Relaxed structures from a DFT study of these cases:
- an O vacancy with added N near the interface of amorphous Al2O3 on amorphous InGaZnO4
- an O vacancy near the interface of amorphous Al2O3 on amorphous InGaZnO4

They can include metastable forms and reference structures, such as a clean host or a free molecule. Learned potentials proposed many of the starting structures, and made any amorphous part.

A periodic cell (Al52Ga20In20NO157Zn20, charge +1), relaxed in r2SCAN:
270
Lattice="11 0 0 0 11 0 0 0 25.6374" pbc="T T T"
O 7.609 9.485 0.226
Ga 8.349 3.757 0.316
O 0.323 9.922 0.25
In 2.622 3.946 0.497
Zn 7.001 0.258 0.706
Zn 3.606 0.535 0.686
O 5.751 7.192 0.692
In 9.447 9.101 1.047
Ga 5.734 5.298 1.084
O 9.015 5.331 1.109
In 3.62 7.511 1.089
O 5.881 3.224 1.184
In 10.991 6.149 1.183
O 1.434 7.724 1.157
O 3.879 5.38 1.344
O 9.132 2.661 1.607
Zn 0.032 2.899 1.638
O 3.376 9.819 1.617
O 0.454 0.976 1.749
O 3.125 2.197 1.652
Zn 1.499 9.654 1.851
O 0.971 4.472 2.193
O 5.845 0.29 2.369
O 8.802 10.629 2.442
O 9.654 7.562 2.537
Ga 5.807 2.125 2.587
O 6.414 5.551 2.881
Zn 8.464 5.839 2.947
Ga 10.376 0.325 3.071
O 4.306 7.697 3.111
Ga 2.845 2.022 3.44
Zn 8.86 2.899 3.49
O 0.403 9.745 3.491
In 4.285 9.886 3.512
O 1.035 6.712 3.724
O 7.177 2.107 3.83
O 4.594 2.691 3.905
Zn 4.972 4.708 3.949
Ga 1.351 4.87 3.981
Ga 10.736 8.003 3.971
In 7.37 10.935 4.113
O 2.929 0.374 4.2
O 9.365 4.562 4.26
Zn 2.855 7.129 4.252
In 6.029 7.325 4.308
O 1.653 3.008 4.385
O 10.124 1.488 4.479
O 6.03 9.393 4.493
O 3.207 5.204 4.598
O 7.935 6.916 4.98
Zn 1.597 10.2 5.022
O 2.939 8.832 5.13
O 8.767 10.082 5.448
Ga 5.683 2.446 5.513
O 6.137 4.25 5.537
Zn 0.113 2.975 5.645
O 10.665 8.162 5.777
O 6.538 0.91 5.93
O 0.849 4.905 5.908
In 8.24 5.002 5.926
O 5.066 6.822 6.159
In 9.764 0.567 6.448
In 2.787 4.069 6.411
O 4.125 2.367 6.647
In 8.66 8.262 6.569
Zn 0.263 6.533 6.703
O 0.822 10.766 6.722
In 3.834 8.266 6.934
O 9.703 2.65 7.019
Zn 2.707 0.918 7.076
O 1.49 2.545 7.195
O 9.384 6.302 7.33
O 4.111 10.373 7.306
Zn 5.636 5.392 7.393
O 1.71 7.659 7.599
In 6.285 10.805 7.623
O 7.002 8.813 7.74
O 7.39 4.459 7.777
Ga 0.764 9.267 7.832
O 8.362 0.441 8.064
O 3.966 4.537 8.134
In 8.013 2.564 8.447
O 10.052 9.036 8.538
Ga 4.33 2.648 8.619
O 6.02 1.869 8.698
In 0.185 3.061 8.758
Zn 8.529 5.568 8.957
O 4.158 8.287 9.042
O 3.261 1.081 9.109
Ga 3.836 10.171 9.219
O 1.888 9.71 9.338
O 5.87 6.066 9.372
O 10.886 1.131 9.484
O 9.37 3.863 9.585
Zn 2.122 7.618 9.586
In 6.274 8.145 9.589
O 5.686 10.333 9.8
In 9.303 10.909 9.848
Zn 1.565 0.488 10.047
O 1.514 3.933 10.08
Ga 4.386 5.224 10.127
O 8.233 7.105 10.132
Ga 9.895 7.918 10.105
O 4.291 3.357 10.404
O 0.356 6.902 10.363
Zn 6.139 1.156 10.564
O 8.085 1.524 10.554
O 3.022 6.407 10.743
O 9.77 9.424 11.191
Ga 2.671 3.016 11.269
In 9.016 3.091 11.572
In 1.03 5.356 11.647
Zn 7.012 6.121 11.595
O 2.008 1.359 11.675
O 3.506 9.265 11.821
O 5.118 5.642 11.911
Ga 4.244 7.375 11.947
O 6.116 8.015 11.977
O 5.207 1.3 12.217
O 10.816 3.538 12.356
O 8.115 4.802 12.353
Zn 4.736 10.495 12.559
O 2.575 4.176 12.684
Ga 9.999 9.396 13.047
Ga 0.992 1.062 13.151
O 10.262 0.253 13.266
Ga 2.409 9.018 13.379
O 7.881 2.32 13.457
Zn 4.213 4.789 13.459
O 3.299 7.29 13.497
O 0.577 8.436 13.514
Ga 6.017 2.107 13.619
O 0.301 5.699 13.639
Ga 6.773 8.462 13.747
O 8.581 8.518 13.727
O 1.974 10.766 13.927
O 5.921 3.904 13.997
Al 7.775 4.188 13.983
O 6.019 10.136 13.97
Al 0.052 3.994 14.118
O 0.743 2.333 14.399
Al 0.567 7.061 14.703
In 9.386 1.422 14.828
O 9.399 3.708 14.905
O 7.565 5.642 15.013
O 5.785 7.564 15.201
O 3.204 9.139 15.17
O 5.406 1.463 15.285
Al 3.707 7.436 15.333
O 4.172 5.644 15.358
Al 6.15 10.869 15.576
O 1.998 6.727 15.652
Al 2.086 10.395 15.716
O 3.093 3.366 15.778
Al 5.897 5.644 15.793
N 7.937 0.326 15.919
O 10.294 7.317 15.874
O 0.709 4.255 15.96
Al 1.411 2.499 16.121
Al 2.475 5.029 16.064
Al 8.729 6.495 16.078
O 2.288 1 16.332
Al 4.644 2.732 16.362
O 0.496 9.708 16.35
O 8.171 8.129 16.466
O 10.606 1.918 16.645
O 5.833 4.029 16.709
Al 9.772 8.986 16.65
Al 9.825 3.572 16.784
O 5.58 9.724 16.775
Al 6.49 8.132 16.937
O 8.789 10.531 16.869
O 8.954 5.131 17.217
O 8.151 2.769 17.318
O 4.004 7.634 17.307
O 6.61 6.299 17.399
Al 7.306 4.283 17.658
O 2.8 10.158 17.664
Al 8.066 1.044 17.757
O 2.528 5.216 17.834
O 4.386 1.906 17.882
Al 4.255 9.286 17.856
O 1.624 2.616 18.087
Al 1.079 9.616 18.064
Al 2.709 1.086 18.157
Al 2.768 6.869 18.353
O 10.209 9.102 18.52
O 6.59 0.484 18.607
O 10.409 3.565 18.561
O 1.414 7.975 18.566
Al 10.95 1.819 18.687
Al 1.22 4.318 18.716
O 6.712 8.441 18.721
O 0.931 0.207 18.848
O 0.185 5.769 18.945
O 9.382 0.944 18.97
Al 7.23 6.749 19.153
Al 9.507 5.068 19.26
O 8.985 6.852 19.332
Al 10.753 7.441 19.314
Al 5.232 1.497 19.427
O 7.525 4.742 19.361
O 4.588 9.35 19.64
Al 9.535 10.354 19.685
Al 6.445 9.943 19.771
O 3.433 0.903 19.863
O 3.497 6.734 19.956
O 6.046 2.8 20.448
O 1.956 4.254 20.386
O 5.99 6.373 20.382
O 0.554 1.924 20.473
O 8.055 10.09 20.501
Al 1.035 0.201 20.746
Al 4.893 7.764 20.748
Al 6.201 4.616 20.815
O 5.654 0.348 20.852
O 2.146 9.779 20.873
Al 3.836 10.503 20.939
O 9.82 4.73 20.982
O 0.161 7.501 21.032
Al 3.013 5.492 21.106
O 10.518 10.341 21.096
Al 1.375 3.008 21.517
O 6.231 8.775 21.481
O 4.436 4.574 21.669
Al 6.654 1.656 21.817
Al 1.728 8.187 21.801
Al 0.11 5.795 21.852
O 3.66 8.211 22.027
Al 7.636 9.595 22.143
O 1.872 6.291 22.189
O 8.318 2.34 22.263
O 7.237 4.85 22.328
Al 8.917 4.187 22.414
O 2.757 2.444 22.525
O 1.048 0.468 22.561
O 0.501 3.987 22.661
O 3.939 10.938 22.756
Al 4.204 3.361 22.936
Al 10.658 10.236 22.892
O 7.044 0.095 23.006
O 9.11 9.075 23.009
O 5.67 2.389 23.135
O 9.845 5.942 23.132
Al 2.53 0.838 23.321
O 0.823 8.864 23.299
Al 6.629 5.756 23.731
O 5.07 6.428 23.661
Al 4.193 7.9 23.655
Al 9.324 7.464 23.789
Al 5.412 10.823 23.754
Al 8.749 1.715 23.884
O 10.046 0.531 24.204
O 9.364 3.539 24.22
O 7.625 7.165 24.215
Al 0.147 3.95 24.349
O 5.402 9.12 24.267
O 4.118 3.474 24.702
O 2.876 8.049 24.788
O 2.204 0.528 24.982
Al 5.765 2.636 25.035
Al 1.093 8.398 25.032
O 6.749 4.608 25.12
O 5.251 0.804 25.244
O 7.551 1.951 25.195
O 1.044 5.16 25.237
Al 6.597 8.218 25.22
O 10.315 7.672 25.251
O 0.645 2.585 25.353
Al 0.495 0.751 25.507

A periodic cell (Al52Ga20In20NO157Zn20, net moment 1 μB), relaxed in r2SCAN:
270
Lattice="11 0 0 0 11 0 0 0 25.6374" pbc="T T T"
O 7.599 9.481 0.237
Ga 8.306 3.742 0.325
O 0.297 9.919 0.254
In 2.586 3.946 0.502
Zn 6.938 0.246 0.673
Zn 3.574 0.533 0.683
O 5.726 7.183 0.657
Ga 5.711 5.298 1.086
O 8.989 5.319 1.088
In 3.599 7.512 1.085
O 1.411 7.716 1.132
In 9.434 9.09 1.081
O 5.879 3.223 1.184
In 10.969 6.139 1.164
O 3.857 5.384 1.318
O 3.105 2.198 1.635
O 9.083 2.652 1.625
O 3.371 9.797 1.586
Zn 10.986 2.887 1.654
O 0.417 0.967 1.763
Zn 1.496 9.637 1.848
O 0.944 4.462 2.174
O 5.824 0.278 2.327
O 9.675 7.521 2.538
O 8.835 10.566 2.531
Ga 5.828 2.099 2.578
O 6.42 5.55 2.871
Zn 8.471 5.789 2.951
Ga 10.409 0.293 3.136
O 4.344 7.695 3.091
Ga 2.874 2.012 3.432
Zn 8.874 2.839 3.537
O 0.438 9.708 3.501
In 4.327 9.876 3.473
O 1.103 6.703 3.694
O 7.177 2.05 3.841
O 4.624 2.669 3.891
Zn 5.019 4.684 3.985
Ga 1.36 4.857 3.964
Ga 10.776 7.953 3.97
O 2.941 0.341 4.138
In 7.453 10.913 4.212
O 1.652 2.984 4.349
O 9.357 4.532 4.254
Zn 2.922 7.106 4.282
In 6.082 7.326 4.301
O 10.111 1.44 4.541
O 6.078 9.394 4.458
O 3.227 5.169 4.557
O 7.966 6.901 5.028
Zn 1.646 10.166 5.025
O 3.01 8.823 5.131
Ga 5.739 2.397 5.513
O 6.193 4.208 5.535
Zn 0.126 2.901 5.647
O 8.808 10.075 5.604
O 10.703 8.096 5.764
O 0.849 4.872 5.874
O 6.652 0.904 6.005
In 8.293 4.983 5.963
O 5.08 6.799 6.108
In 2.794 4.021 6.358
O 4.141 2.306 6.565
In 9.814 0.509 6.672
Zn 0.317 6.499 6.727
In 8.731 8.225 6.66
O 0.889 10.725 6.726
In 3.929 8.277 6.94
Zn 2.747 0.895 7.075
O 9.726 2.613 7.061
O 1.498 2.507 7.164
O 4.188 10.377 7.317
Zn 5.653 5.365 7.36
O 9.438 6.247 7.379
O 1.802 7.623 7.584
In 6.401 10.816 7.729
O 7.433 4.426 7.798
O 7.023 8.789 7.795
Ga 0.843 9.226 7.839
O 3.986 4.494 8.018
O 8.453 0.395 8.333
In 8.068 2.554 8.522
Ga 4.378 2.697 8.527
O 10.139 8.909 8.471
O 6.048 1.886 8.63
In 0.245 3.054 8.775
Zn 8.539 5.521 9.016
O 3.311 1.153 9.086
O 4.202 8.301 9.061
Ga 3.869 10.195 9.211
O 5.919 6.088 9.251
O 1.948 9.728 9.314
O 10.938 1.083 9.426
O 9.454 3.836 9.646
Zn 2.237 7.568 9.563
In 6.307 8.128 9.645
O 5.66 10.408 9.867
Zn 1.632 0.505 10.034
O 1.672 3.896 10.011
Ga 9.981 7.919 10.053
O 8.308 7.082 10.193
In 9.361 0.154 10.345
Ga 4.669 5.266 10.296
O 4.51 3.398 10.371
O 0.464 6.916 10.37
Zn 6.014 1.349 10.542
O 7.952 1.685 10.627
O 3.173 6.371 10.748
Ga 2.857 2.998 11.191
O 9.762 9.352 11.257
O 2.156 1.374 11.642
In 1.173 5.314 11.595
In 9.148 3.004 11.699
O 3.375 9.331 11.783
Zn 7.484 6.35 11.932
Ga 4.209 7.488 11.932
O 5.897 8.439 11.916
O 5.409 5.9 11.984
O 5.153 1.245 12.231
O 10.982 3.604 12.285
Zn 4.993 10.327 12.28
O 8.161 4.668 12.429
O 10.075 0.983 12.509
O 2.797 4.199 12.563
Ga 0.888 1.23 12.94
Ga 9.8 8.919 13.061
O 8.285 7.783 13.198
Ga 2.287 9.099 13.286
Zn 4.331 4.902 13.408
O 0.542 8.255 13.397
O 3.269 7.344 13.485
Ga 5.926 2.074 13.635
O 7.786 2.237 13.622
O 0.512 5.597 13.613
Ga 6.659 8.438 13.735
O 1.509 10.735 13.848
O 5.879 3.875 14.01
Al 7.748 4.101 14.043
O 6.156 10.175 13.994
Al 0.058 3.963 14.084
O 0.811 2.358 14.354
O 9.531 9.965 14.538
Al 0.624 6.961 14.627
In 9.327 1.131 14.689
O 9.411 3.724 14.851
O 7.488 5.602 15.038
O 3.098 9.233 15.079
O 5.742 7.612 15.21
O 5.297 1.484 15.32
O 4.128 5.699 15.334
Al 3.636 7.509 15.307
O 10.193 7.241 15.604
Al 1.928 10.448 15.594
Al 6.096 10.93 15.586
O 1.967 6.764 15.705
O 3.058 3.388 15.787
Al 5.837 5.7 15.799
O 0.674 4.253 15.987
Al 9.855 8.992 15.998
N 7.824 0.432 16.092
Al 1.389 2.493 16.08
Al 2.451 5.042 16.057
Al 8.622 6.522 16.09
O 2.259 0.985 16.295
O 8.198 8.318 16.345
Al 4.592 2.775 16.392
O 0.474 9.676 16.363
O 10.57 1.881 16.561
Al 9.812 3.556 16.682
O 5.748 4.12 16.767
O 5.519 9.764 16.771
Al 6.521 8.248 16.915
O 8.939 5.135 17.186
O 8.066 2.799 17.262
O 6.705 6.416 17.335
O 3.964 7.663 17.28
Al 7.282 4.326 17.622
O 2.746 10.168 17.716
Al 7.913 1.141 17.813
O 2.513 5.209 17.831
O 4.319 1.935 17.908
Al 4.198 9.308 17.853
Al 2.65 1.053 18.139
O 1.573 2.599 18.053
Al 1.001 9.595 18.08
Al 2.742 6.87 18.328
O 10.337 3.531 18.505
O 1.391 7.952 18.548
Al 10.898 1.792 18.602
O 10.219 9.11 18.593
O 6.493 0.521 18.663
Al 1.175 4.304 18.669
O 6.742 8.512 18.7
O 0.887 0.221 18.826
O 9.332 0.819 18.792
O 0.141 5.756 18.904
Al 7.217 6.803 19.14
Al 9.475 5.058 19.214
O 7.475 4.757 19.326
O 8.958 6.847 19.307
Al 10.717 7.452 19.278
Al 5.129 1.519 19.468
O 4.561 9.347 19.64
Al 9.494 10.304 19.68
Al 6.388 9.97 19.805
O 3.358 0.905 19.883
O 3.468 6.737 19.941
O 5.961 6.399 20.339
O 0.465 1.934 20.435
O 6.006 2.809 20.449
O 1.899 4.248 20.358
O 8.002 10.161 20.52
Al 0.98 0.22 20.72
Al 4.85 7.769 20.745
Al 6.168 4.634 20.788
O 5.576 0.36 20.889
O 9.777 4.727 20.947
O 2.075 9.776 20.856
Al 3.766 10.489 20.948
O 0.12 7.491 21.01
Al 2.964 5.484 21.071
O 10.454 10.391 21.107
Al 1.31 3 21.487
O 6.209 8.779 21.467
O 4.397 4.582 21.638
Al 6.611 1.665 21.822
Al 0.067 5.794 21.82
Al 1.674 8.188 21.783
O 3.621 8.242 22.012
O 1.836 6.288 22.164
Al 7.602 9.613 22.15
O 8.28 2.344 22.253
O 7.204 4.864 22.301
Al 8.888 4.199 22.397
O 1.014 0.498 22.539
O 2.711 2.469 22.51
O 0.44 3.977 22.642
O 3.876 10.936 22.765
Al 4.161 3.382 22.924
Al 10.624 10.258 22.889
O 6.999 0.105 23.011
O 9.074 9.083 23.004
O 5.628 2.411 23.128
O 9.802 5.948 23.101
Al 2.484 0.866 23.319
O 0.785 8.875 23.286
O 5.042 6.439 23.601
Al 4.164 7.91 23.639
Al 6.596 5.761 23.716
Al 5.361 10.83 23.742
Al 9.295 7.469 23.778
Al 8.721 1.728 23.877
O 10.014 0.536 24.201
O 9.325 3.543 24.211
O 7.596 7.167 24.201
Al 0.111 3.937 24.34
O 5.383 9.125 24.255
O 4.077 3.484 24.692
O 2.848 8.05 24.77
O 2.161 0.54 24.978
Al 5.731 2.653 25.025
Al 1.065 8.401 25.022
O 6.706 4.604 25.098
O 5.208 0.817 25.222
O 7.517 1.951 25.183
O 1.015 5.152 25.212
O 10.285 7.672 25.241
Al 6.581 8.226 25.213
O 0.592 2.58 25.359
Al 0.458 0.749 25.525

A periodic cell (Al52Ga20In20NO157Zn20, charge +3, net moment 2 μB), relaxed in r2SCAN:
270
Lattice="11 0 0 0 11 0 0 0 25.6374" pbc="T T T"
O 7.603 9.492 0.23
Ga 8.331 3.766 0.317
O 0.305 9.928 0.259
In 2.612 3.957 0.512
Zn 7.007 0.27 0.714
Zn 3.586 0.536 0.685
O 5.718 7.186 0.655
Ga 5.726 5.305 1.087
O 9.002 5.345 1.093
In 3.601 7.511 1.103
In 9.437 9.1 1.057
O 5.895 3.242 1.19
In 10.98 6.154 1.178
O 1.421 7.729 1.168
O 3.874 5.379 1.375
O 9.123 2.672 1.606
Zn 0.023 2.914 1.645
O 3.363 9.825 1.626
O 3.135 2.202 1.652
O 0.453 0.99 1.754
Zn 1.486 9.656 1.856
O 0.965 4.489 2.198
O 5.845 0.296 2.38
O 8.787 10.643 2.435
Ga 5.791 2.132 2.582
O 9.657 7.57 2.552
O 6.416 5.576 2.882
Zn 8.466 5.85 2.932
Ga 10.363 0.335 3.058
O 4.306 7.705 3.12
Ga 2.852 2.027 3.436
Zn 8.839 2.911 3.484
O 0.395 9.761 3.5
In 4.285 9.894 3.512
O 7.154 2.123 3.845
O 1.026 6.725 3.771
O 4.593 2.714 3.905
Zn 4.965 4.725 3.932
Ga 1.356 4.883 3.985
Ga 10.731 8.024 3.993
In 7.356 10.934 4.108
O 2.955 0.395 4.228
O 9.364 4.572 4.246
Zn 2.847 7.153 4.26
In 6.035 7.336 4.312
O 1.668 3.021 4.377
O 10.113 1.501 4.464
O 6.015 9.402 4.522
O 3.213 5.227 4.62
O 7.947 6.944 4.985
Zn 1.604 10.23 5.01
O 2.944 8.853 5.148
O 8.763 10.061 5.422
Ga 5.721 2.45 5.483
O 6.145 4.266 5.535
Zn 0.125 2.958 5.616
O 10.695 8.194 5.815
O 6.566 0.916 5.947
O 0.853 4.877 5.92
In 8.241 5.027 5.901
O 5.122 6.831 6.196
In 9.761 0.553 6.399
In 2.803 4.054 6.396
In 8.661 8.271 6.576
O 4.165 2.382 6.65
Zn 0.282 6.516 6.674
O 0.809 10.771 6.712
In 3.854 8.264 6.93
O 9.743 2.624 7.018
Zn 2.759 0.892 7.067
O 1.531 2.507 7.171
Zn 5.649 5.337 7.348
O 9.402 6.31 7.306
O 4.143 10.359 7.364
O 1.739 7.616 7.581
In 6.282 10.811 7.638
Ga 0.75 9.21 7.733
O 7.41 4.47 7.776
O 7.038 8.838 7.808
O 8.379 0.445 8.04
O 3.991 4.547 8.167
In 8.044 2.566 8.405
O 10.056 9.018 8.521
Ga 4.348 2.633 8.604
O 6.048 1.863 8.686
In 0.232 3.035 8.71
Zn 8.607 5.56 8.916
O 4.189 8.226 9.035
O 3.274 1.088 9.116
O 1.865 9.698 9.257
Ga 3.816 10.116 9.286
O 9.434 3.866 9.544
O 5.929 5.995 9.526
Zn 2.144 7.617 9.562
In 6.296 8.113 9.611
O 10.861 1.211 9.661
In 9.315 10.889 9.797
O 5.655 10.326 9.914
Zn 1.56 0.476 9.976
O 1.595 3.867 10.05
Ga 4.356 5.19 10.111
Ga 9.907 7.887 10.073
O 8.255 7.041 10.159
O 0.384 6.889 10.335
O 4.371 3.33 10.423
O 8.105 1.515 10.549
Zn 6.14 1.299 10.562
O 3.028 6.381 10.772
O 9.714 9.397 11.148
Ga 2.739 2.936 11.25
Zn 6.987 5.787 11.355
In 9.149 3.017 11.481
O 3.432 9.3 11.536
In 1.099 5.306 11.556
O 2.095 1.272 11.653
O 5.136 5.682 12.025
Ga 4.246 7.351 11.953
O 5.987 8.229 11.95
Zn 5.123 10.217 12.069
O 5.282 1.151 12.225
O 10.88 3.516 12.341
O 8.02 4.535 12.321
O 2.63 4.104 12.665
Ga 2.335 9.145 13.025
Ga 9.963 9.388 12.976
Ga 1.081 1.036 13.109
O 10.343 0.231 13.193
Zn 4.314 4.571 13.445
O 0.583 8.46 13.379
O 0.427 5.703 13.538
O 3.356 7.661 13.529
Ga 6.051 1.78 13.739
O 7.911 2.088 13.749
Ga 6.788 8.464 13.718
O 8.586 8.471 13.695
O 6.029 10.138 13.936
O 5.911 3.621 14.014
Al 7.719 4.03 13.999
O 1.992 10.689 13.952
Al 0.123 4.029 14.075
O 0.777 2.302 14.373
Al 0.648 7.082 14.566
In 9.647 1.489 14.74
O 9.451 3.759 14.853
O 7.499 5.589 14.953
O 5.843 7.644 15.239
O 4.189 5.727 15.255
Al 3.767 7.564 15.334
O 3.613 9.457 15.344
O 5.189 1.271 15.352
Al 5.103 10.478 15.377
O 2.052 6.855 15.588
O 10.329 7.233 15.714
Al 2.134 10.394 15.735
O 3.12 3.406 15.765
Al 5.875 5.716 15.809
O 0.769 4.295 15.873
O 9.176 10.518 15.906
Al 2.518 5.105 16.006
Al 8.722 6.473 15.967
Al 1.469 2.547 16.105
O 2.28 1.003 16.338
Al 4.635 2.714 16.374
O 0.646 9.583 16.357
N 8.108 10.949 16.424
O 8.299 8.143 16.507
O 10.599 1.954 16.59
Al 9.982 8.816 16.575
Al 9.801 3.599 16.737
O 5.787 4.073 16.697
O 5.64 9.745 16.884
Al 6.61 8.212 16.972
O 8.926 5.137 17.141
O 8.064 2.765 17.219
O 3.979 7.643 17.308
O 6.634 6.347 17.387
Al 7.277 4.344 17.616
O 2.846 10.183 17.745
O 2.517 5.243 17.787
O 4.339 1.958 17.938
Al 4.284 9.26 17.929
Al 7.896 1.205 17.965
O 1.593 2.638 18.056
Al 1.148 9.605 18.121
Al 2.692 1.094 18.187
Al 2.784 6.863 18.38
O 10.21 9.095 18.447
O 10.332 3.539 18.518
O 1.413 7.949 18.587
O 6.498 0.524 18.696
Al 10.936 1.821 18.66
Al 1.23 4.332 18.695
O 0.92 0.227 18.811
O 9.371 0.832 18.812
O 6.783 8.476 18.755
O 0.157 5.742 18.893
Al 7.244 6.763 19.172
O 7.532 4.729 19.329
Al 9.489 5.047 19.278
O 8.994 6.839 19.341
Al 10.755 7.407 19.319
Al 5.137 1.517 19.514
O 4.598 9.321 19.689
Al 9.519 10.294 19.673
O 3.372 0.899 19.915
Al 6.414 9.937 19.861
O 3.506 6.721 19.978
O 0.508 1.935 20.44
O 1.939 4.254 20.368
O 5.995 6.366 20.372
O 6.044 2.795 20.466
O 8.043 10.167 20.533
Al 1.031 0.214 20.728
Al 6.185 4.61 20.832
Al 4.901 7.741 20.806
O 2.107 9.76 20.829
O 5.596 0.343 20.911
O 9.823 4.712 20.984
O 0.155 7.479 21.027
Al 3.799 10.465 20.993
Al 3.002 5.478 21.119
O 10.52 10.334 21.061
Al 1.345 3.005 21.507
O 6.263 8.767 21.483
O 4.425 4.557 21.659
Al 1.712 8.188 21.806
Al 6.64 1.65 21.856
Al 0.107 5.785 21.878
O 3.651 8.272 22.031
O 1.874 6.299 22.194
Al 7.64 9.614 22.181
O 8.307 2.339 22.267
O 7.23 4.856 22.322
Al 8.906 4.195 22.427
O 1.038 0.487 22.526
O 2.735 2.458 22.519
O 0.503 3.999 22.663
O 3.9 10.937 22.789
Al 10.655 10.248 22.884
O 7.023 0.1 23.029
Al 4.183 3.366 22.951
O 9.12 9.084 23.005
O 5.647 2.393 23.149
O 9.823 5.946 23.126
Al 2.502 0.86 23.329
O 0.823 8.881 23.293
O 5.061 6.453 23.564
Al 6.613 5.774 23.723
Al 4.176 7.919 23.665
Al 9.312 7.469 23.794
Al 5.385 10.839 23.778
Al 8.752 1.73 23.893
O 10.049 0.539 24.191
O 9.36 3.547 24.215
O 7.609 7.184 24.206
O 5.389 9.131 24.27
Al 0.144 3.951 24.356
O 4.103 3.489 24.711
O 2.86 8.044 24.795
O 2.178 0.531 24.983
Al 5.755 2.65 25.044
Al 1.081 8.408 25.037
O 6.728 4.621 25.107
O 7.545 1.964 25.195
O 1.039 5.167 25.236
O 10.31 7.676 25.248
Al 6.587 8.234 25.223
O 5.24 0.821 25.263
O 0.633 2.59 25.359
Al 0.479 0.758 25.521
